Relaxed point defects in TbBiSe3 (Pnma)

Each is one defect in a periodic cell, named by the atoms that it adds and removes. Nearby atoms may have rearranged, and its site needn't be the most stable one. Unless it was free, the lattice is the bulk crystal's, which may come from another functional.

One Se vacancy (Bi12Se35Tb12), relaxed in r2SCAN+rVV10:
59
Lattice="0 0 11.4199 11.555 0 0 11.555 11.9318 11.4199" pbc="T T T"
Se 2.57 0.999 1.996
Bi 5.86 1.339 2.04
Se 8.342 1.041 3.328
Bi 11.805 1.012 3.442
Se 5.194 2.983 4.342
Se 12.976 2.983 5.185
Tb 7.917 2.983 5.415
Tb 3.592 0.953 5.756
Tb 15.147 5.013 5.756
Se 9.955 1.008 6.266
Se 9.955 4.958 6.266
Se 6.291 0.997 6.984
Se 6.291 4.969 6.984
Se 3.119 2.983 7.804
Se 14.776 6.941 7.917
Bi 11.292 6.984 7.941
Bi 10.92 2.983 8.145
Bi 5.534 2.983 8.976
Bi 17.275 6.96 9.145
Se 8.991 6.961 9.4
Se 8.653 2.983 9.796
Se 11.984 0.992 10.03
Se 11.984 4.974 10.03
Se 11.998 8.949 10.011
Se 4.353 1.042 10.785
Se 15.908 4.924 10.785
Se 15.935 8.949 10.802
Tb 13.704 2.983 11.336
Tb 13.776 6.963 11.286
Tb 13.776 10.934 11.286
Tb 9.308 8.949 11.499
Tb 9.425 0.854 11.589
Tb 9.425 5.111 11.589
Se 7.185 6.917 11.965
Se 18.74 10.98 11.965
Se 11.05 2.983 12.79
Se 11.154 7.019 12.774
Se 11.154 10.879 12.774
Se 14.125 4.967 13.416
Se 14.163 8.949 13.387
Bi 5.86 4.627 13.46
Bi 17.376 8.949 13.694
Se 8.342 4.925 14.748
Se 19.91 8.949 14.841
Bi 11.805 4.954 14.862
Bi 11.847 8.949 14.86
Se 16.77 6.996 15.757
Se 16.77 10.902 15.757
Se 13.041 6.958 16.565
Se 13.041 10.94 16.565
Tb 7.888 6.957 16.888
Tb 19.443 10.941 16.888
Tb 15.221 8.949 17.264
Se 10.032 8.949 17.638
Se 17.909 8.949 18.504
Se 14.776 10.957 19.337
Bi 11.292 10.914 19.361
Bi 17.275 10.938 20.565
Se 20.546 10.937 20.819
